Relaxed structures: In0.4375Ga0.5625As0.9375Sb0.0625/Al0.6875Ga0.3125As0.3125Sb0.6875 on InP(001)

Each layer is strained to the substrate's lattice, and an alloy is one quasirandom cell.

A superlattice of the two layers (Al15As29Ga21In12Sb19), relaxed in r2SCAN:
96
Lattice="8.3226 0 0 0 8.3226 0 0 0 35.8484" pbc="T T T"
In 0.002 4.232 0.819
Ga 4.163 4.21 0.763
In 4.193 8.282 0.782
In 8.293 8.258 0.8
As 2.2 4.265 2.243
As 6.126 4.259 2.24
As 2.085 8.204 2.332
As 6.24 8.215 2.383
In 2.108 2.1 3.729
Ga 6.2 6.192 3.748
In 6.217 2.119 3.751
Ga 2.127 6.204 3.76
As 8.308 6.128 5.067
As 4.181 6.234 5.185
As 4.157 2.07 5.32
As 0.006 2.179 5.261
Ga 4.176 4.174 6.587
Ga 8.306 4.21 6.608
Ga 4.18 8.294 6.601
In 8.297 8.261 6.625
As 2.099 4.238 7.909
As 6.219 4.159 7.995
As 2.203 8.236 8.016
As 6.112 0.01 8.105
Ga 2.217 6.199 9.349
Ga 6.115 6.211 9.371
In 2.107 2.114 9.458
Ga 6.19 2.121 9.469
Sb 0.013 6.249 10.718
As 4.157 6.134 10.845
As 8.218 2.078 10.87
As 4.243 2.191 10.989
Ga 4.176 4.216 12.393
In 4.162 8.274 12.377
In 8.317 0.026 12.47
In 8.306 4.14 12.452
As 2.19 4.243 13.869
As 6.128 4.267 13.887
As 2.104 8.245 13.998
As 6.215 8.222 13.977
In 2.126 2.127 15.415
In 6.194 2.105 15.359
Ga 2.106 6.2 15.375
Ga 6.215 6.221 15.37
As 8.304 6.202 16.735
As 4.178 6.223 16.785
As 8.296 2.124 16.895
As 4.187 2.094 16.991
Al 8.299 8.295 18.099
Al 4.263 4.203 18.241
Ga 8.248 4.2 18.237
Ga 4.18 8.275 18.197
Sb 2.086 4.196 19.711
As 6.247 4.191 19.7
Sb 2.06 8.294 19.692
Sb 6.258 8.296 19.759
Ga 2.09 2.081 21.212
Ga 6.232 2.206 21.174
Al 6.247 6.102 21.241
Al 2.068 6.247 21.312
Sb 0.002 2.127 22.746
Sb 4.158 2.119 22.797
Sb 4.168 6.2 22.857
Sb 8.308 6.198 22.866
Al 8.307 0.045 24.32
Al 4.178 0.011 24.369
Al 0.112 4.116 24.451
Ga 4.057 4.146 24.466
Sb 2.058 0.025 25.927
Sb 6.266 0.035 25.94
As 2.065 4.132 25.941
Sb 6.249 4.134 25.916
Al 1.979 6.13 27.38
Al 6.244 2.097 27.546
Al 2.075 2.189 27.463
Al 6.356 6.236 27.458
As 0.012 2.12 28.864
As 4.15 2.127 28.852
As 0.019 6.206 28.892
Sb 4.153 6.22 28.879
Al 0.023 0.021 30.196
Ga 4.133 0.122 30.266
Ga 8.262 4.139 30.316
Al 4.26 4.048 30.372
Sb 2.075 0.048 31.84
Sb 6.241 0.037 31.785
Sb 2.078 4.123 31.831
As 6.265 4.113 31.788
Al 6.218 6.122 33.208
Ga 6.252 2.176 33.326
Al 2.106 6.237 33.352
Ga 2.072 2.095 33.454
Sb 8.282 6.233 34.793
Sb 8.291 2.097 34.95
Sb 4.203 6.156 34.888
Sb 4.192 2.171 34.972
